Relaxed crystal structures

Pd6PbTe2 (I4mm), relaxed in r2SCAN:
{"group": "I4mm", "cell": {"a": 4.082, "c": 20.96}, "sites": [["Pd", "2a", 0, 0, 0], ["Pd", "2a", 0, 0, 0.3003], ["Pd", "4b", 0, 0.5, 0.097], ["Pd", "4b", 0, 0.5, 0.4018], ["Pb", "2a", 0, 0, 0.4979], ["Te", "2a", 0, 0, 0.1759], ["Te", "2a", 0, 0, 0.8161]]}

PdTeI (P42/mmc), relaxed in r2SCAN:
{"group": "P4_2/mmc", "cell": {"a": 7.979, "c": 5.72}, "sites": [["Pd", "4j", 0.2493, 0, 0], ["Te", "4l", 0.2127, 0, 0.5], ["I", "4k", 0.2364, 0.5, 0.5]]}

CoPd2Te2 (Ibam), relaxed in r2SCAN:
{"group": "Ibam", "cell": {"a": 6.307, "b": 11.152, "c": 5.219}, "sites": [["Co", "4a", 0, 0, 0.25], ["Pd", "8j", 0.1319, 0.3935, 0], ["Te", "8j", 0.2163, 0.1422, 0]]}

Pd3Te2 (Cmcm), relaxed in r2SCAN:
{"group": "Cmcm", "cell": {"a": 3.895, "b": 12.776, "c": 7.969}, "sites": [["Pd", "4c", 0, 0.4666, 0.25], ["Pd", "8f", 0, 0.3371, 0.5684], ["Te", "4a", 0, 0, 0], ["Te", "4c", 0, 0.2587, 0.25]]}

Pd5Te2 (C2/m), relaxed in r2SCAN:
{"group": "C2/m", "cell": {"a": 14.025, "b": 5.945, "c": 6.563, "beta": 116.35}, "sites": [["Pd", "4g", 0, 0.2493, 0], ["Pd", "4i", 0.1204, 0, 0.8248], ["Pd", "4i", 0.4114, 0, 0.5779], ["Pd", "8j", 0.2287, 0.2516, 0.2581], ["Te", "4i", 0.1096, 0, 0.3968], ["Te", "4i", 0.3733, 0, 0.1381]]}
